Relaxed structures from a DFT study of these cases:
- an O vacancy near the interface of amorphous Al2O3 on amorphous InGaZnO4
- an O vacancy with added 2 H near the interface of amorphous Al2O3 on amorphous InGaZnO4

They can include metastable forms and reference structures, such as a clean host or a free molecule. Learned potentials proposed many of the starting structures, and made any amorphous part.

A periodic cell (Al52Ga20H2In20O157Zn20, charge +4), relaxed in HSE06:
271
Lattice="11 0 0 0 11 0 0 0 25.6374" pbc="T T T"
O 0.238 9.888 0.191
Ga 8.278 3.69 0.294
O 5.512 7.122 0.342
O 7.535 9.438 0.255
In 2.561 3.903 0.442
Zn 6.927 0.225 0.697
Zn 3.576 0.522 0.663
Ga 5.652 5.29 0.98
O 8.894 5.298 1.009
In 9.384 9.067 1.032
O 5.924 3.258 1.128
In 10.895 6.098 1.121
In 3.502 7.458 1.092
O 1.353 7.692 1.125
O 3.805 5.334 1.3
O 3.11 2.187 1.642
O 9.109 2.646 1.599
Zn 0.008 2.875 1.609
O 0.414 0.939 1.695
O 3.268 9.873 1.68
Zn 1.399 9.648 1.798
O 0.883 4.494 2.154
O 5.769 0.317 2.351
O 8.715 10.618 2.392
Ga 5.737 2.149 2.517
O 9.591 7.513 2.484
O 6.33 5.668 2.756
Zn 8.362 5.807 2.852
Ga 10.286 0.33 2.99
O 4.269 7.723 3.055
Ga 2.833 2.052 3.432
O 0.294 9.731 3.433
Zn 8.817 2.917 3.478
In 4.171 9.919 3.535
O 1.002 6.724 3.716
O 7.102 2.144 3.77
O 4.573 2.745 3.846
Zn 4.936 4.761 3.861
Ga 1.306 4.892 3.945
Ga 10.659 7.964 3.92
In 7.293 10.952 4.059
O 9.259 4.615 4.21
Zn 2.823 7.137 4.213
O 1.581 3.035 4.274
In 5.97 7.391 4.291
O 2.878 0.478 4.414
O 10.056 1.481 4.405
O 5.917 9.461 4.492
O 3.172 5.216 4.553
O 7.841 6.982 4.991
Zn 1.424 10.149 4.988
O 2.86 8.87 5.066
Ga 5.799 2.54 5.396
O 6.156 4.362 5.441
O 8.648 10.061 5.4
Zn 0.155 2.923 5.599
O 10.582 8.138 5.719
O 6.684 1.031 5.921
O 0.843 4.906 5.91
In 8.21 5.09 5.899
O 5.009 6.901 6.133
In 9.671 0.55 6.333
In 2.804 4.119 6.376
Zn 2.927 0.991 6.525
O 4.258 2.45 6.54
In 8.605 8.27 6.526
Zn 0.233 6.555 6.681
O 0.641 10.733 6.657
In 3.754 8.329 6.859
O 9.796 2.588 6.994
O 1.595 2.471 7.056
O 4.167 10.48 7.165
Zn 5.598 5.417 7.33
O 9.334 6.356 7.35
O 1.676 7.736 7.589
In 6.345 10.894 7.559
O 7.392 4.446 7.736
O 7.047 8.931 7.805
Ga 0.742 9.332 7.842
O 8.433 0.456 8.063
O 3.979 4.53 8.054
In 8.077 2.567 8.387
Ga 4.408 2.716 8.513
In 0.286 2.999 8.619
O 6.084 1.862 8.656
O 10.077 9.066 8.651
O 4.083 8.431 8.931
Zn 8.527 5.511 8.976
Ga 3.773 10.375 9.007
O 3.33 1.256 9.157
O 5.89 6.173 9.282
O 1.892 9.896 9.25
O 9.441 3.757 9.519
In 6.146 8.2 9.496
Zn 2.248 7.72 9.591
O 10.827 1.283 9.835
In 9.334 10.81 9.829
O 5.526 10.375 9.857
O 1.62 3.838 9.972
Zn 1.605 0.601 10.104
Ga 9.963 7.881 10.14
Ga 4.665 5.309 10.334
O 8.333 7.002 10.26
O 4.567 3.447 10.379
O 0.512 6.981 10.371
Zn 6.16 1.296 10.547
O 8.101 1.366 10.604
O 3.228 6.468 10.756
Ga 2.891 2.999 11.102
O 9.762 9.36 11.291
In 9.615 2.527 11.355
In 1.186 5.369 11.497
O 2.235 1.403 11.724
O 3.173 9.204 11.842
Zn 4.733 10.316 11.828
Zn 7.453 6.477 11.995
Ga 4.206 7.525 12.026
O 10.734 3.957 12.149
O 5.408 5.888 12.085
O 5.796 8.588 12.11
H 6.916 4.234 12.181
O 5.301 1.07 12.253
O 2.752 4.248 12.432
O 7.788 4.505 12.496
O 10.297 1.184 12.872
Ga 9.805 8.91 13.073
Ga 1.132 1.262 13.171
O 8.238 7.834 13.236
Ga 2.22 9.089 13.42
Zn 3.903 5.25 13.478
O 0.522 8.235 13.526
O 3.32 7.236 13.596
O 0.675 5.614 13.716
Ga 6.167 1.124 13.822
Ga 6.702 8.708 13.809
O 7.713 2.102 13.868
Al 0.108 3.995 13.859
O 1.603 10.753 14.037
Al 7.983 3.814 14.16
O 1.136 2.662 14.327
O 9.542 9.964 14.513
O 6.473 10.402 14.453
In 9.422 1.065 14.809
O 9.613 3.778 14.77
Al 0.604 6.947 14.781
O 3.082 9.157 15.147
O 5.958 7.657 15.219
O 6.991 4.691 15.259
O 4.211 5.696 15.4
Al 3.562 7.479 15.443
O 5.455 1.508 15.525
Al 5.897 5.924 15.726
O 1.983 6.696 15.814
Al 2.035 10.44 15.799
O 3.101 3.433 15.861
O 10.328 7.395 15.897
Al 9.874 9.173 16.042
Al 1.443 2.509 16.134
Al 2.463 5.027 16.236
Al 6.358 0.143 16.328
O 8.155 0.274 16.342
O 2.384 1.037 16.354
O 10.64 1.875 16.398
O 0.76 4.254 16.431
Al 4.472 2.598 16.508
O 0.483 9.796 16.483
Al 9.964 3.582 16.642
O 8.32 8.451 16.623
O 5.555 9.705 16.909
O 8.211 2.867 17.016
O 9.066 5.127 17.029
Al 9.071 6.857 17.024
Al 6.603 8.259 16.959
O 5.542 3.998 17.195
O 6.783 6.356 17.246
Al 7.374 4.387 17.279
O 4.009 7.603 17.332
O 2.755 10.112 17.69
Al 8.129 1.31 17.772
H 5.004 4.303 17.936
Al 4.218 9.248 17.943
O 2.68 5.182 17.989
O 6.472 0.855 18.122
O 4.172 1.92 18.064
O 1.551 2.523 18.163
Al 1.043 9.548 18.189
Al 2.621 0.996 18.293
O 10.3 3.442 18.527
Al 2.888 6.834 18.51
Al 1.175 4.279 18.579
O 1.492 7.877 18.612
O 10.334 9.062 18.721
Al 10.944 1.782 18.79
O 6.651 8.302 18.757
O 0.922 0.199 18.899
O 9.37 0.83 18.888
O 0.116 5.704 18.863
O 8.976 6.839 18.88
O 7.55 4.731 19.117
Al 7.166 6.612 19.105
Al 9.462 4.933 19.171
Al 10.838 7.397 19.302
Al 5.206 1.411 19.421
O 4.538 9.302 19.683
Al 9.487 10.253 19.706
O 3.41 0.7 19.984
Al 6.319 9.597 19.991
O 3.567 6.656 20.136
O 6.034 2.758 20.411
O 1.831 4.219 20.358
O 6.031 6.23 20.386
O 8.015 9.827 20.442
O 0.43 1.871 20.549
O 5.952 0.305 20.638
Al 0.914 0.15 20.792
Al 6.152 4.495 20.819
O 1.867 9.614 20.768
O 9.685 4.777 20.923
O 0.027 7.393 21.035
Al 3.575 10.167 20.979
Al 2.92 5.37 21.13
Al 4.94 7.403 21.24
O 10.336 10.442 21.188
Al 1.287 2.987 21.504
O 6.215 8.669 21.576
Al 6.701 1.598 21.73
O 4.371 4.455 21.657
Al 0.02 5.731 21.839
Al 1.578 8.105 21.809
O 3.539 8.426 22.023
O 8.303 2.342 22.223
O 1.806 6.257 22.175
Al 7.658 9.559 22.163
O 7.165 4.792 22.303
Al 8.868 4.19 22.411
O 2.64 2.413 22.525
O 1.056 0.325 22.575
O 0.374 3.972 22.613
O 3.932 10.942 22.668
Al 4.152 3.214 22.884
Al 10.597 10.201 22.942
O 7.074 0.077 22.959
O 5.055 6.679 23.031
O 5.601 2.208 23.066
O 9.744 5.887 23.116
O 9.075 9.033 23.062
Al 2.512 0.791 23.298
O 0.726 8.776 23.293
Al 6.497 5.799 23.608
Al 4.113 8.082 23.654
Al 5.407 10.954 23.68
Al 8.72 1.711 23.843
Al 9.246 7.405 23.795
O 7.512 7.169 24.142
O 10.016 0.537 24.183
O 9.317 3.51 24.208
O 5.359 9.227 24.233
Al 0.089 3.918 24.325
O 4.078 3.433 24.634
O 2.817 8.033 24.786
O 2.18 0.489 24.959
Al 5.74 2.657 24.986
O 6.554 4.628 24.968
Al 1.011 8.35 25.022
O 7.511 1.972 25.144
Al 6.525 8.259 25.149
O 5.229 0.827 25.235
O 0.991 5.131 25.19
O 0.642 2.567 25.315
O 10.231 7.618 25.25
Al 0.466 0.73 25.468

A periodic cell (Al52Ga20H2In20O157Zn20, charge +2), relaxed in HSE06:
271
Lattice="11 0 0 0 11 0 0 0 25.6374" pbc="T T T"
O 7.566 9.465 0.224
O 0.252 9.909 0.226
Ga 8.294 3.755 0.293
In 2.583 3.956 0.483
O 5.667 7.193 0.601
Zn 6.925 0.234 0.668
Zn 3.536 0.553 0.668
Ga 5.679 5.315 1.042
In 9.399 9.079 1.032
O 8.971 5.332 1.059
In 10.946 6.137 1.138
In 3.565 7.522 1.061
O 1.388 7.716 1.117
O 5.848 3.241 1.161
O 3.83 5.397 1.3
O 3.067 2.216 1.642
O 9.083 2.687 1.602
Zn 10.991 2.899 1.612
O 3.319 9.84 1.612
O 0.393 0.965 1.721
Zn 1.442 9.652 1.816
O 0.912 4.491 2.184
O 5.814 0.302 2.348
O 9.646 7.548 2.506
O 8.775 10.591 2.452
Ga 5.782 2.129 2.551
O 6.367 5.6 2.83
Zn 8.426 5.825 2.896
Ga 10.341 0.31 3.053
O 4.269 7.729 3.07
Ga 2.837 2.034 3.435
Zn 8.832 2.893 3.492
O 0.384 9.745 3.484
In 4.236 9.907 3.487
O 1.04 6.73 3.727
O 7.135 2.103 3.813
O 4.588 2.699 3.872
Zn 4.966 4.709 3.921
Ga 10.725 7.996 3.939
Ga 1.344 4.894 3.964
In 7.337 10.934 4.088
O 2.903 0.392 4.214
O 9.304 4.576 4.242
Zn 2.854 7.144 4.253
In 5.987 7.357 4.253
O 1.644 3.037 4.355
O 10.104 1.48 4.458
O 5.983 9.419 4.452
O 3.204 5.215 4.574
O 7.876 6.942 4.942
Zn 1.563 10.197 5.031
O 2.929 8.849 5.135
O 8.708 10.087 5.445
Ga 5.74 2.462 5.457
O 6.156 4.277 5.489
Zn 0.142 2.97 5.633
O 10.604 8.151 5.739
O 6.62 0.95 5.947
O 0.858 4.924 5.912
In 8.213 5.059 5.895
O 5.073 6.886 6.129
In 9.748 0.55 6.402
In 2.808 4.079 6.375
In 8.601 8.252 6.485
O 4.198 2.389 6.59
Zn 0.248 6.567 6.692
O 0.764 10.749 6.731
In 3.855 8.322 6.912
Zn 2.822 0.976 7.021
O 9.782 2.603 7.032
O 1.541 2.526 7.148
Zn 5.624 5.421 7.344
O 9.338 6.366 7.33
O 4.171 10.426 7.27
O 1.701 7.717 7.631
In 6.368 10.847 7.63
O 7.416 4.462 7.735
O 7.088 8.864 7.805
Ga 0.817 9.335 7.922
O 4.001 4.539 8.037
O 8.442 0.47 8.095
In 8.083 2.594 8.403
Ga 4.441 2.743 8.551
O 6.111 1.914 8.689
In 0.256 3.032 8.718
O 10.16 9.136 8.761
Zn 8.48 5.612 8.953
O 4.195 8.358 9.007
O 3.349 1.201 9.091
Ga 3.893 10.265 9.157
O 5.977 6.135 9.296
O 1.99 9.818 9.342
O 9.426 3.868 9.538
Zn 2.266 7.62 9.57
In 6.292 8.184 9.611
O 10.934 1.226 9.724
O 5.706 10.392 9.777
In 9.384 10.91 9.863
O 1.615 3.922 9.996
Zn 1.674 0.574 10.085
Ga 9.991 7.969 10.238
Ga 4.709 5.304 10.325
O 8.345 7.1 10.266
O 4.502 3.454 10.38
O 0.495 6.991 10.459
Zn 6.198 1.23 10.558
O 8.16 1.475 10.634
O 3.245 6.442 10.747
Ga 2.842 3.058 11.146
O 9.749 9.468 11.422
In 9.242 3.001 11.482
In 1.148 5.343 11.578
O 2.233 1.419 11.704
Zn 7.476 6.274 11.947
O 3.391 9.324 11.916
Ga 4.237 7.528 11.965
O 5.913 8.451 11.962
O 5.428 5.87 12.056
O 5.335 1.178 12.247
O 10.95 3.637 12.276
O 8.089 4.498 12.391
Zn 5.011 10.315 12.423
H 9.932 0.265 12.542
O 2.736 4.258 12.509
O 10.19 1.11 12.925
Ga 1.136 1.246 13.126
Ga 9.776 8.83 13.181
O 8.283 7.687 13.26
Zn 4.133 5.105 13.424
Ga 2.284 9.056 13.374
O 3.329 7.243 13.528
O 0.548 8.237 13.486
O 0.562 5.607 13.632
Ga 5.834 2.122 13.7
H 5.355 3.655 13.724
Ga 6.677 8.413 13.785
O 7.664 2.311 13.995
Al 0.175 3.965 14.046
O 1.563 10.705 13.963
Al 8.055 4.061 14.072
O 6.239 10.154 14.096
O 1.1 2.514 14.362
O 9.498 9.951 14.607
Al 0.634 6.927 14.705
O 9.591 3.766 14.852
In 9.231 1.088 14.96
O 7.434 5.454 15
O 3.109 9.157 15.115
O 5.755 7.562 15.243
O 5.293 1.454 15.381
O 4.164 5.633 15.363
Al 3.661 7.458 15.361
O 10.17 7.199 15.627
O 1.998 6.708 15.748
Al 1.983 10.379 15.731
Al 6.146 10.921 15.681
O 3.098 3.378 15.89
Al 5.846 5.697 15.874
Al 1.449 2.489 16.134
O 0.715 4.239 16.126
Al 8.583 6.472 16.098
Al 9.837 8.955 16.074
Al 2.465 5.007 16.158
O 7.785 0.262 16.269
O 2.28 0.964 16.341
O 8.182 8.252 16.341
O 0.472 9.622 16.398
O 10.569 1.851 16.458
Al 4.591 2.713 16.484
Al 9.912 3.566 16.698
O 5.799 4.047 16.706
O 5.505 9.728 16.798
Al 6.525 8.231 16.944
O 8.121 2.725 17.232
O 8.937 5.078 17.152
O 6.739 6.377 17.321
O 3.978 7.608 17.311
Al 7.327 4.225 17.608
O 2.724 10.099 17.679
Al 7.885 1.099 17.835
O 2.55 5.181 17.912
Al 4.194 9.263 17.878
O 4.297 1.901 17.987
O 1.547 2.55 18.088
Al 0.98 9.539 18.121
Al 2.632 1.005 18.193
Al 2.755 6.845 18.389
O 10.328 3.475 18.518
O 1.382 7.9 18.574
O 10.198 9.056 18.584
O 6.47 0.487 18.675
Al 10.896 1.758 18.693
Al 1.172 4.275 18.686
O 6.74 8.459 18.713
O 0.889 0.181 18.838
O 9.341 0.765 18.759
O 0.117 5.704 18.887
Al 7.216 6.746 19.146
Al 9.462 5.007 19.24
O 7.474 4.693 19.303
O 8.949 6.788 19.299
Al 10.701 7.392 19.285
Al 5.106 1.449 19.528
O 4.554 9.297 19.644
Al 9.483 10.26 19.678
Al 6.375 9.921 19.827
O 3.339 0.804 19.916
O 3.475 6.713 19.992
O 5.957 6.34 20.326
O 1.878 4.227 20.378
O 0.46 1.894 20.464
O 5.991 2.761 20.464
O 7.994 10.142 20.516
Al 0.979 0.174 20.738
Al 6.148 4.581 20.795
Al 4.869 7.718 20.774
O 2.028 9.71 20.834
O 5.575 0.304 20.914
O 9.77 4.683 20.96
O 0.098 7.432 21.009
Al 3.734 10.368 20.995
Al 2.956 5.45 21.1
O 10.441 10.362 21.099
O 6.228 8.737 21.45
Al 1.298 2.978 21.504
O 4.383 4.534 21.642
Al 6.609 1.63 21.831
Al 0.063 5.754 21.837
Al 1.64 8.152 21.78
O 3.628 8.312 21.992
O 1.838 6.286 22.175
Al 7.595 9.6 22.152
O 8.26 2.333 22.253
O 7.18 4.841 22.296
Al 8.86 4.185 22.405
O 1.003 0.448 22.539
O 2.688 2.437 22.514
O 0.452 3.981 22.646
O 3.856 10.921 22.775
Al 4.147 3.332 22.921
Al 10.602 10.231 22.885
O 7.005 0.093 23.016
O 9.063 9.064 22.998
O 5.601 2.35 23.133
O 9.781 5.921 23.098
Al 2.464 0.839 23.318
O 0.757 8.843 23.273
O 5.031 6.482 23.511
Al 4.149 7.948 23.625
Al 6.565 5.769 23.688
Al 5.353 10.858 23.736
Al 9.279 7.448 23.763
Al 8.698 1.715 23.87
O 9.992 0.528 24.179
O 9.311 3.534 24.197
O 7.575 7.164 24.178
O 5.372 9.147 24.232
Al 0.094 3.93 24.333
O 4.067 3.476 24.68
O 2.833 8.063 24.759
O 2.131 0.526 24.972
Al 5.717 2.645 25.021
Al 1.04 8.394 25.008
O 6.678 4.621 25.079
O 5.197 0.814 25.239
O 7.501 1.961 25.178
O 1.001 5.13 25.219
O 10.268 7.656 25.224
Al 6.554 8.226 25.175
O 0.574 2.569 25.331
Al 0.426 0.744 25.492

A periodic cell (Al52Ga20H2In20O157Zn20, charge +2), relaxed in HSE06:
271
Lattice="11 0 0 0 11 0 0 0 25.6374" pbc="T T T"
O 7.574 9.447 0.224
O 0.271 9.899 0.215
Ga 8.284 3.693 0.292
In 2.58 3.937 0.48
Zn 6.903 0.22 0.579
Zn 3.537 0.541 0.649
O 5.668 7.194 0.599
Ga 5.691 5.314 1.022
O 9.001 5.274 1.003
In 9.42 9.044 0.992
In 10.96 6.116 1.116
In 3.576 7.504 1.06
O 1.399 7.696 1.112
O 5.893 3.204 1.18
O 3.844 5.372 1.315
O 3.103 2.205 1.641
Zn 10.939 2.9 1.614
O 3.321 9.835 1.607
O 0.402 0.97 1.71
O 9.029 2.651 1.665
Zn 1.447 9.622 1.805
O 0.903 4.476 2.183
O 5.85 0.253 2.297
O 9.65 7.506 2.48
O 8.85 10.512 2.461
Ga 5.785 2.074 2.558
O 6.388 5.623 2.798
Zn 8.424 5.764 2.813
Ga 10.392 0.298 3.048
O 4.283 7.728 3.081
Ga 2.86 2.034 3.433
O 0.4 9.72 3.48
In 4.203 9.9 3.489
Zn 8.784 2.826 3.567
O 1.05 6.727 3.738
O 7.092 1.937 3.908
O 4.616 2.683 3.878
Zn 4.956 4.712 3.858
Ga 10.713 7.969 3.922
Ga 1.347 4.885 3.959
In 7.39 10.809 3.951
O 2.899 0.399 4.225
O 9.241 4.563 4.203
O 1.65 3.023 4.338
Zn 2.864 7.137 4.273
In 5.995 7.372 4.265
O 10.091 1.432 4.465
O 5.942 9.472 4.503
O 3.207 5.203 4.558
O 7.878 7.036 4.977
Zn 1.544 10.212 5.042
O 2.922 8.867 5.122
O 6.183 4.346 5.391
Ga 5.82 2.535 5.483
Zn 0.196 2.914 5.638
O 8.516 10.134 5.588
O 10.566 8.154 5.719
O 0.862 4.909 5.895
In 8.198 5.145 5.853
O 5.06 6.914 6.121
In 9.689 0.549 6.442
O 6.969 1.441 6.416
In 2.817 4.074 6.375
O 4.27 2.401 6.597
In 8.623 8.254 6.584
Zn 0.261 6.564 6.676
O 0.691 10.735 6.711
In 3.875 8.377 6.891
Zn 2.891 1.012 7.018
O 9.83 2.598 7.013
O 1.567 2.501 7.153
O 4.265 10.481 7.235
Zn 5.593 5.503 7.389
O 9.376 6.333 7.356
O 1.719 7.73 7.582
O 7.37 4.552 7.674
In 6.454 10.87 7.682
O 7.091 8.866 7.873
Ga 0.805 9.325 7.896
O 3.996 4.549 8.015
In 7.955 2.601 8.094
O 8.499 0.482 8.285
Ga 4.447 2.783 8.596
In 0.211 2.982 8.736
O 10.145 9.068 8.704
O 6.122 2.011 8.902
Zn 8.484 5.506 8.977
O 4.179 8.395 8.976
O 3.359 1.211 9.098
Ga 3.902 10.301 9.124
O 5.919 6.154 9.332
O 1.986 9.851 9.292
O 9.25 3.632 9.537
Zn 2.297 7.631 9.524
In 6.257 8.191 9.668
O 10.924 1.229 9.836
O 5.694 10.414 9.763
O 1.59 3.927 9.943
In 9.474 10.821 9.955
Zn 1.691 0.558 10.143
Ga 9.983 7.873 10.177
O 8.36 6.988 10.258
O 4.432 3.484 10.409
Ga 4.707 5.314 10.418
O 0.533 6.978 10.367
Zn 6.051 1.228 10.626
O 3.252 6.494 10.764
O 8.071 1.079 11.116
Ga 2.764 3.065 11.158
O 9.762 9.326 11.366
In 9.287 2.876 11.532
In 1.199 5.419 11.555
O 2.155 1.447 11.753
O 5.892 8.489 11.95
O 3.361 9.357 11.94
H 8.117 0.751 12.025
Zn 7.513 6.222 11.975
Ga 4.224 7.567 12.001
O 5.439 5.894 12.106
O 10.958 3.774 12.151
O 5.269 1.196 12.329
O 8.099 4.424 12.377
O 2.744 4.315 12.471
Zn 4.944 10.336 12.537
O 10.081 1.27 12.934
Ga 0.95 1.277 13.133
O 8.281 7.689 13.235
Ga 9.783 8.866 13.157
Ga 2.231 9.107 13.381
Zn 4.097 5.14 13.462
O 3.318 7.256 13.547
O 0.543 8.233 13.476
O 0.636 5.612 13.662
Ga 5.784 2.179 13.756
H 5.294 3.695 13.753
Ga 6.688 8.41 13.784
Al 0.136 3.98 13.901
O 7.613 2.338 14.039
O 1.491 10.748 13.97
Al 8.06 4.063 14.081
O 6.251 10.158 14.096
O 1.119 2.618 14.344
O 9.481 9.922 14.604
Al 0.64 6.941 14.719
O 9.626 3.871 14.838
In 9.263 1.067 14.886
O 7.421 5.466 14.989
O 3.084 9.195 15.101
O 5.747 7.578 15.234
O 5.273 1.456 15.411
O 4.15 5.661 15.387
Al 3.648 7.491 15.371
O 10.169 7.199 15.627
Al 1.95 10.417 15.72
Al 6.165 10.938 15.684
O 1.992 6.736 15.782
O 3.085 3.402 15.904
Al 5.837 5.707 15.878
Al 1.423 2.515 16.132
Al 8.586 6.466 16.083
Al 9.824 8.952 16.076
O 7.808 0.27 16.247
Al 2.468 5.032 16.191
O 2.264 0.991 16.338
O 8.172 8.24 16.338
O 10.561 1.873 16.408
O 0.729 4.254 16.377
O 0.46 9.631 16.397
Al 4.571 2.727 16.5
Al 9.915 3.576 16.699
O 5.789 4.054 16.703
O 5.511 9.744 16.792
Al 6.514 8.234 16.942
O 8.111 2.734 17.22
O 8.916 5.084 17.157
O 6.709 6.386 17.327
O 3.98 7.649 17.307
Al 7.315 4.223 17.607
O 2.716 10.123 17.68
Al 7.898 1.106 17.811
O 2.607 5.208 17.939
Al 4.195 9.3 17.873
O 4.283 1.911 17.999
O 1.534 2.525 18.126
Al 0.973 9.545 18.115
Al 2.619 1.015 18.197
Al 2.764 6.876 18.388
O 10.291 3.462 18.536
Al 1.146 4.297 18.567
O 1.38 7.913 18.58
O 10.185 9.052 18.569
O 6.476 0.499 18.666
Al 10.894 1.769 18.734
O 6.737 8.469 18.712
O 9.342 0.77 18.755
O 0.095 5.716 18.85
O 0.871 0.171 18.858
Al 7.207 6.752 19.14
Al 9.455 5.008 19.231
O 7.456 4.697 19.302
O 8.937 6.79 19.312
Al 10.691 7.392 19.274
Al 5.105 1.455 19.524
O 4.559 9.316 19.642
Al 9.488 10.263 19.666
Al 6.382 9.935 19.816
O 3.337 0.804 19.922
O 3.477 6.744 19.994
O 1.843 4.252 20.334
O 5.958 6.353 20.334
O 0.444 1.876 20.497
O 5.982 2.771 20.46
O 7.999 10.147 20.509
Al 0.973 0.16 20.746
Al 6.146 4.59 20.781
Al 4.872 7.732 20.767
O 2.03 9.7 20.835
O 5.588 0.316 20.915
O 9.768 4.684 20.952
O 0.098 7.421 21
Al 3.728 10.368 20.987
Al 2.945 5.449 21.057
O 10.437 10.342 21.099
Al 1.303 3.002 21.467
O 6.228 8.749 21.456
O 4.373 4.542 21.63
Al 6.608 1.644 21.813
Al 0.072 5.741 21.817
Al 1.646 8.136 21.764
O 3.637 8.314 21.995
Al 7.604 9.603 22.141
O 8.262 2.329 22.23
O 1.847 6.279 22.163
O 7.181 4.834 22.292
Al 8.862 4.176 22.39
O 2.683 2.441 22.495
O 1.004 0.413 22.551
O 0.459 3.977 22.636
O 3.855 10.924 22.765
Al 4.141 3.339 22.907
Al 10.607 10.207 22.881
O 7.024 0.099 23.02
O 9.061 9.05 23
O 5.602 2.359 23.125
O 9.798 5.9 23.099
Al 2.463 0.846 23.303
O 0.759 8.815 23.266
O 5.042 6.48 23.54
Al 4.158 7.946 23.62
Al 6.571 5.753 23.683
Al 9.289 7.428 23.747
Al 5.356 10.857 23.704
Al 8.696 1.693 23.837
O 9.989 0.511 24.178
O 9.306 3.512 24.184
O 7.59 7.139 24.188
O 5.382 9.15 24.224
Al 0.085 3.932 24.319
O 4.064 3.469 24.677
O 2.849 8.063 24.764
O 2.134 0.553 24.964
Al 5.715 2.649 25.011
Al 1.057 8.378 24.992
O 6.661 4.595 25.076
O 5.193 0.812 25.213
O 7.508 1.947 25.16
O 1.02 5.118 25.206
O 10.283 7.636 25.21
Al 6.558 8.214 25.159
O 0.545 2.575 25.343
Al 0.426 0.744 25.477
